Relaxed structures from a DFT study of CHCHCH adsorbed on Co(0001)

They can include metastable forms and reference structures, such as a clean host or a free molecule. Learned potentials proposed many of the starting structures, and made any amorphous part.

A slab (C3Co64H3, net moment 102.8 μB), relaxed in rev-vdW-DF2 with the first 32 atoms held:
70
Lattice="9.913 0 0 -4.9565 8.5849 0 0 0 22.5" pbc="T T F"
Co 0 1.431 6
Co 2.478 1.431 6
Co 4.957 1.431 6
Co 7.435 1.431 6
Co -1.239 3.577 6
Co 1.239 3.577 6
Co 3.717 3.577 6
Co 6.196 3.577 6
Co -2.478 5.723 6
Co 0 5.723 6
Co 2.478 5.723 6
Co 4.957 5.723 6
Co -3.717 7.87 6
Co -1.239 7.87 6
Co 1.239 7.87 6
Co 3.717 7.87 6
Co 1.239 0.715 8.001
Co 3.717 0.715 8.001
Co 6.196 0.715 8.001
Co 8.674 0.715 8.001
Co 0 2.862 8.001
Co 2.478 2.862 8.001
Co 4.957 2.862 8.001
Co 7.435 2.862 8.001
Co -1.239 5.008 8.001
Co 1.239 5.008 8.001
Co 3.717 5.008 8.001
Co 6.196 5.008 8.001
Co -2.478 7.154 8.001
Co 0 7.154 8.001
Co 2.478 7.154 8.001
Co 4.957 7.154 8.001
Co 0.007 1.431 10.032
Co 2.483 1.427 10.036
Co 4.964 1.426 10.041
Co 7.434 1.424 10.045
Co -1.231 3.575 10.034
Co 1.25 3.577 10.026
Co 3.724 3.575 10.041
Co 6.205 3.574 10.034
Co -2.469 5.721 10.035
Co 0.016 5.726 10.045
Co 4.96 5.716 10.044
Co -3.708 7.866 10.033
Co -1.229 7.869 10.028
Co 3.724 7.865 10.033
Co 2.479 5.725 10.059
Co 1.247 7.859 10.06
Co 1.24 0.71 11.975
Co 3.697 0.718 11.964
Co 6.2 0.725 12.017
Co 8.706 0.737 11.965
Co 2.475 2.835 11.964
Co 0.007 2.872 11.973
Co 4.964 2.859 11.964
Co 7.441 2.86 11.973
Co -1.23 5.007 11.971
Co 1.217 4.961 12.03
Co 3.736 4.999 12.012
Co 6.205 5.001 11.973
Co -2.461 7.146 11.976
Co -0.048 7.145 12.03
Co 4.998 7.159 11.966
Co 2.558 7.196 12.062
C 2.357 5.645 13.424
C 1.108 7.787 13.43
H 5.903 0.145 14.012
H 3.102 5.037 14
C 2.024 6.884 14.053
H 2.553 7.191 14.967

A slab (C3Co64H3, net moment 102.6 μB), relaxed in rev-vdW-DF2 with the first 32 atoms held:
70
Lattice="9.913 0 0 -4.9565 8.5849 0 0 0 22.5" pbc="T T F"
Co 0 1.431 6
Co 2.478 1.431 6
Co 4.957 1.431 6
Co 7.435 1.431 6
Co -1.239 3.577 6
Co 1.239 3.577 6
Co 3.717 3.577 6
Co 6.196 3.577 6
Co -2.478 5.723 6
Co 0 5.723 6
Co 2.478 5.723 6
Co 4.957 5.723 6
Co -3.717 7.87 6
Co -1.239 7.87 6
Co 1.239 7.87 6
Co 3.717 7.87 6
Co 1.239 0.715 8.001
Co 3.717 0.715 8.001
Co 6.196 0.715 8.001
Co 8.674 0.715 8.001
Co 0 2.862 8.001
Co 2.478 2.862 8.001
Co 4.957 2.862 8.001
Co 7.435 2.862 8.001
Co -1.239 5.008 8.001
Co 1.239 5.008 8.001
Co 3.717 5.008 8.001
Co 6.196 5.008 8.001
Co -2.478 7.154 8.001
Co 0 7.154 8.001
Co 2.478 7.154 8.001
Co 4.957 7.154 8.001
Co 0.007 1.421 10.039
Co 2.493 1.436 10.033
Co 4.968 1.431 10.037
Co 7.447 1.427 10.042
Co -1.232 3.573 10.029
Co 1.245 3.57 10.03
Co 3.728 3.582 10.036
Co 6.204 3.58 10.042
Co -2.475 5.724 10.04
Co 0.003 5.721 10.032
Co 2.486 5.723 10.037
Co -3.699 7.873 10.028
Co -1.223 7.871 10.034
Co 1.254 7.866 10.04
Co 4.956 5.728 10.054
Co 3.725 7.856 10.056
Co 1.279 0.741 11.968
Co 3.732 0.718 11.976
Co 6.191 0.719 11.971
Co 8.686 0.7 12.016
Co -0.003 2.849 11.965
Co 4.962 2.849 11.97
Co 2.481 2.871 11.973
Co 7.44 2.859 11.962
Co -1.245 5 11.966
Co 1.214 4.988 11.961
Co 3.664 4.965 12.042
Co 6.192 5.021 12.014
Co 0.014 7.144 11.974
Co 2.421 7.116 12.048
Co -2.43 7.165 11.97
Co 5.094 7.227 12.066
C 4.888 5.681 13.365
C 3.659 7.832 13.364
C 3.672 6.415 13.752
H 5.421 5.195 14.202
H 3.503 8.543 14.196
H 3.161 6.124 14.681

A slab (C3Co64H3, net moment 102.8 μB), relaxed in rev-vdW-DF2 with the first 32 atoms held:
70
Lattice="9.913 0 0 -4.9565 8.5849 0 0 0 22.5" pbc="T T F"
Co 0 1.431 6
Co 2.478 1.431 6
Co 4.957 1.431 6
Co 7.435 1.431 6
Co -1.239 3.577 6
Co 1.239 3.577 6
Co 3.717 3.577 6
Co 6.196 3.577 6
Co -2.478 5.723 6
Co 0 5.723 6
Co 2.478 5.723 6
Co 4.957 5.723 6
Co -3.717 7.87 6
Co -1.239 7.87 6
Co 1.239 7.87 6
Co 3.717 7.87 6
Co 1.239 0.715 8.001
Co 3.717 0.715 8.001
Co 6.196 0.715 8.001
Co 8.674 0.715 8.001
Co 0 2.862 8.001
Co 2.478 2.862 8.001
Co 4.957 2.862 8.001
Co 7.435 2.862 8.001
Co -1.239 5.008 8.001
Co 1.239 5.008 8.001
Co 3.717 5.008 8.001
Co 6.196 5.008 8.001
Co -2.478 7.154 8.001
Co 0 7.154 8.001
Co 2.478 7.154 8.001
Co 4.957 7.154 8.001
Co 0.003 1.43 10.05
Co 2.482 1.428 10.032
Co 4.961 1.433 10.03
Co 7.441 1.433 10.045
Co 1.242 3.575 10.05
Co 3.724 3.575 10.037
Co 6.201 3.584 10.014
Co -2.482 5.715 10.014
Co 0.001 5.717 10.045
Co 2.48 5.716 10.043
Co 4.958 5.722 10.041
Co -3.712 7.865 10.037
Co -1.239 7.864 10.03
Co 1.246 7.866 10.024
Co 3.724 7.872 10.043
Co -1.238 3.576 10.081
Co 1.274 0.686 11.972
Co 3.72 0.714 11.97
Co 6.173 0.702 11.96
Co 8.67 0.704 12.018
Co 2.521 2.846 11.972
Co 7.407 2.827 12.034
Co 4.979 2.859 11.971
Co -1.223 5.049 12.034
Co 1.247 5.017 12.018
Co 3.732 5.002 11.977
Co 6.224 4.992 11.963
Co -2.465 7.136 11.971
Co 4.969 7.145 11.977
Co 0.001 7.18 11.96
Co 2.481 7.152 11.963
Co 0.072 2.82 12.064
C 8.543 2.221 13.461
C -0.13 4.368 13.461
H 8.385 1.278 14.041
H 0.607 4.976 14.042
C -0.444 3.118 14.073
H 0.099 2.804 14.977

A slab (C3Co64H3, net moment 102.6 μB), relaxed in rev-vdW-DF2 with the first 32 atoms held:
70
Lattice="9.913 0 0 -4.9565 8.5849 0 0 0 22.5" pbc="T T F"
Co 0 1.431 6
Co 2.478 1.431 6
Co 4.957 1.431 6
Co 7.435 1.431 6
Co -1.239 3.577 6
Co 1.239 3.577 6
Co 3.717 3.577 6
Co 6.196 3.577 6
Co -2.478 5.723 6
Co 0 5.723 6
Co 2.478 5.723 6
Co 4.957 5.723 6
Co -3.717 7.87 6
Co -1.239 7.87 6
Co 1.239 7.87 6
Co 3.717 7.87 6
Co 1.239 0.715 8.001
Co 3.717 0.715 8.001
Co 6.196 0.715 8.001
Co 8.674 0.715 8.001
Co 0 2.862 8.001
Co 2.478 2.862 8.001
Co 4.957 2.862 8.001
Co 7.435 2.862 8.001
Co -1.239 5.008 8.001
Co 1.239 5.008 8.001
Co 3.717 5.008 8.001
Co 6.196 5.008 8.001
Co -2.478 7.154 8.001
Co 0 7.154 8.001
Co 2.478 7.154 8.001
Co 4.957 7.154 8.001
Co -0.007 1.43 10.041
Co 2.471 1.435 10.037
Co 4.954 1.426 10.019
Co -1.239 3.577 10.029
Co 1.236 3.583 10.041
Co 3.72 3.572 10.029
Co 6.197 3.573 10.032
Co -2.474 5.724 10.032
Co 2.482 5.719 10.039
Co 4.963 5.719 10.027
Co -3.711 7.87 10.029
Co -1.236 7.874 10.019
Co 3.723 7.868 10.039
Co 7.428 1.423 10.054
Co 0.003 5.733 10.054
Co 1.248 7.864 10.059
Co 1.227 0.713 11.973
Co 3.693 0.73 11.96
Co 6.152 0.74 12.047
Co 8.653 0.683 12.021
Co -0.005 2.864 11.965
Co 2.474 2.873 11.973
Co 4.965 2.851 11.965
Co 7.437 2.871 11.972
Co -1.246 5.002 11.972
Co 1.257 5.042 12.021
Co 3.759 4.979 11.973
Co 6.211 4.999 11.966
Co 5.002 7.132 11.973
Co -2.465 7.152 11.965
Co -0.043 7.18 12.047
Co 2.614 7.076 12.085
C 7.358 0.021 13.397
C 1.182 6.494 13.397
C 1.138 7.928 13.744
H 7.901 0.469 14.248
H 1.065 5.8 14.248
H 0.587 8.246 14.64
